Relaxed surfaces of Mn2FeGe3 (Cmmm)

Miller indices refer to the conventional cell with roughly a = 5.1 Å, b = 8.6 Å, c = 4.1 Å. A slab's termination, or an adsorbate's site, needn't be the most stable one. Unless it was free, the lattice is the bulk crystal's, which may come from another functional.

A (110) slab with FeGe9 beyond the crystal's formula (Fe4Ge18Mn6, net moment 23.6 μB), relaxed in r2SCAN:
28
Lattice="4.9943 0 0 0 8.1875 0 0 0 23.002" pbc="T T F"
Ge 3.741 4.251 6.828
Ge 3.741 8.03 6.828
Ge 1.198 0.756 7.161
Ge 1.198 3.337 7.161
Ge 3.818 6.141 8.595
Ge 3.815 2.047 8.677
Fe 0.005 0.018 9.291
Mn 2.512 0.004 9.262
Fe 0.005 4.076 9.291
Mn 2.512 4.09 9.262
Ge 1.215 6.141 9.913
Ge 1.23 2.047 10.055
Mn 1.217 0 11.501
Ge 3.714 0 11.501
Mn 1.217 4.094 11.501
Ge 3.714 4.094 11.501
Ge 1.204 6.141 12.947
Ge 1.219 2.047 13.089
Fe 2.429 4.112 13.711
Mn 4.916 4.098 13.74
Fe 2.429 8.17 13.711
Mn 4.916 8.183 13.74
Ge 3.614 6.141 14.325
Ge 3.61 2.047 14.407
Ge 1.236 4.85 15.841
Ge 1.236 7.431 15.841
Ge 3.688 0.157 16.174
Ge 3.688 3.936 16.174

A (110) slab with Ge6 beyond the crystal's formula (Fe4Ge18Mn8, net moment 27.1 μB), relaxed in r2SCAN:
30
Lattice="4.0937 0 0 0 9.9886 0 0 0 28.8053" pbc="T T F"
Ge 2.047 2.427 8.605
Ge 2.047 9.88 8.844
Mn 0 1.186 9.962
Ge 0 3.598 10.057
Ge 0 8.674 10.095
Ge 2.047 1.224 11.473
Ge 2.047 6.267 11.598
Mn 0 4.922 12.127
Fe 0 7.432 12.184
Fe 0 2.404 12.278
Mn 0 9.935 12.274
Ge 2.047 3.656 12.938
Ge 2.047 8.657 12.942
Ge 0 6.14 14.323
Mn 0 3.651 14.403
Mn 0 8.645 14.403
Ge 0 1.162 14.482
Ge 2.047 3.646 15.867
Ge 2.047 8.634 15.864
Fe 0 4.898 16.527
Mn 0 7.356 16.531
Fe 0 9.858 16.622
Mn 0 2.38 16.678
Ge 2.047 1.036 17.207
Ge 2.047 6.079 17.332
Ge 0 3.704 18.748
Ge 0 8.617 18.71
Mn 0 6.116 18.843
Ge 2.047 7.41 19.962
Ge 2.047 4.875 20.201

A (110) slab with Ge8Mn2 beyond the crystal's formula (Fe4Ge20Mn10, net moment 33.7 μB), relaxed in r2SCAN:
34
Lattice="6.4577 0 0 1.2674 6.3321 0 0 0 28.8053" pbc="T T F"
Ge 0.669 3.195 8.428
Ge 5.121 1.551 8.724
Ge 2.685 4.847 8.757
Mn 0.913 0.772 9.898
Mn 4.799 3.909 9.898
Ge 2.831 2.338 10.011
Ge 6.711 5.483 10.011
Ge 3.511 5.525 11.432
Ge 6.09 2.345 11.503
Fe 1.872 1.527 12.217
Mn 3.801 3.131 12.226
Fe 5.728 4.702 12.217
Mn 7.679 6.279 12.226
Ge 4.122 0.732 12.917
Ge 1.523 3.895 12.907
Ge 0.894 0.729 14.403
Mn 2.824 2.315 14.403
Ge 4.753 3.9 14.403
Mn 6.686 5.481 14.403
Ge 4.125 0.734 15.899
Ge 1.525 3.897 15.888
Mn 1.846 1.498 16.579
Fe 3.776 3.102 16.588
Mn 5.694 4.682 16.579
Fe 7.645 6.26 16.588
Ge 6.015 2.284 17.302
Ge 3.403 5.436 17.374
Ge 2.816 2.291 18.794
Ge 6.662 5.478 18.794
Mn 0.849 0.72 18.908
Mn 4.735 3.857 18.908
Ge 4.23 6.114 20.048
Ge 6.984 3.078 20.082
Ge 4.979 1.434 20.377

A (110) slab with Ge4 beyond the crystal's formula (Fe4Ge16Mn8, net moment 23.9 μB), relaxed in r2SCAN:
28
Lattice="4.0937 0 0 0 9.9886 0 0 0 25.9205" pbc="T T F"
Ge 2.047 3.677 7.422
Mn 0 3.713 8.57
Ge 0 1.314 8.703
Ge 0 6.081 8.67
Ge 2.047 3.754 10.082
Ge 2.047 8.84 10.072
Fe 0 0.016 10.714
Mn 0 7.489 10.657
Mn 0 2.523 10.856
Fe 0 4.949 10.85
Ge 2.047 1.235 11.48
Ge 2.047 6.211 11.481
Ge 0 8.704 12.861
Mn 0 1.217 12.96
Mn 0 6.211 12.96
Ge 0 3.719 13.06
Ge 2.047 1.199 14.44
Ge 2.047 6.212 14.44
Fe 0 7.474 15.07
Mn 0 9.9 15.064
Fe 0 2.418 15.206
Mn 0 4.933 15.264
Ge 2.047 3.583 15.849
Ge 2.047 8.669 15.839
Ge 0 1.12 17.218
Ge 0 6.342 17.25
Mn 0 8.709 17.35
Ge 2.047 8.746 18.498

A (110) slab with Ge3Mn beyond the crystal's formula (Fe2Ge9Mn5, net moment 17.8 μB), relaxed in r2SCAN:
16
Lattice="4.0937 0 0 0 4.9943 0 0 0 25.9205" pbc="T T F"
Ge 2.047 2.519 7.507
Ge 0 1.231 8.514
Mn 0 3.78 8.459
Ge 2.047 3.776 10.029
Mn 0 2.475 10.777
Fe 0 4.966 10.772
Ge 2.047 1.207 11.456
Mn 0 1.217 12.96
Ge 0 3.714 12.96
Ge 2.047 1.227 14.465
Fe 0 2.462 15.148
Mn 0 4.954 15.143
Ge 2.047 3.653 15.891
Ge 0 1.203 17.407
Mn 0 3.648 17.461
Ge 2.047 4.909 18.413

A (110) slab with FeGe5 beyond the crystal's formula (Fe6Ge20Mn10, net moment 38 μB), relaxed in r2SCAN:
36
Lattice="4.9943 0 0 0 8.1875 0 0 0 27.3629" pbc="T T F"
Ge 0.979 0.777 7.209
Ge 0.979 3.317 7.209
Ge 3.896 2.047 8.465
Ge 3.809 6.141 8.731
Mn 2.506 0.055 9.185
Mn 2.506 4.039 9.185
Fe 4.994 4.106 9.312
Fe 4.994 8.175 9.312
Ge 1.249 6.141 9.913
Ge 1.177 2.047 10.035
Ge 3.708 0 11.474
Mn 1.22 4.104 11.499
Ge 3.708 4.094 11.474
Mn 1.22 8.177 11.499
Ge 1.218 6.141 12.947
Ge 1.21 2.047 12.966
Fe 2.434 4.099 13.681
Mn 4.931 4.106 13.681
Fe 2.434 8.183 13.681
Mn 4.931 8.175 13.681
Ge 3.658 2.047 14.396
Ge 3.65 6.141 14.416
Ge 1.16 0 15.889
Ge 1.16 4.094 15.889
Mn 3.648 4.104 15.864
Mn 3.648 8.177 15.864
Ge 3.691 2.047 17.328
Ge 3.619 6.141 17.45
Fe 4.869 4.106 18.051
Fe 4.869 8.175 18.051
Mn 2.362 0.055 18.177
Mn 2.362 4.039 18.177
Ge 1.059 6.141 18.632
Ge 0.972 2.047 18.898
Ge 3.889 0.777 20.154
Ge 3.889 3.317 20.154
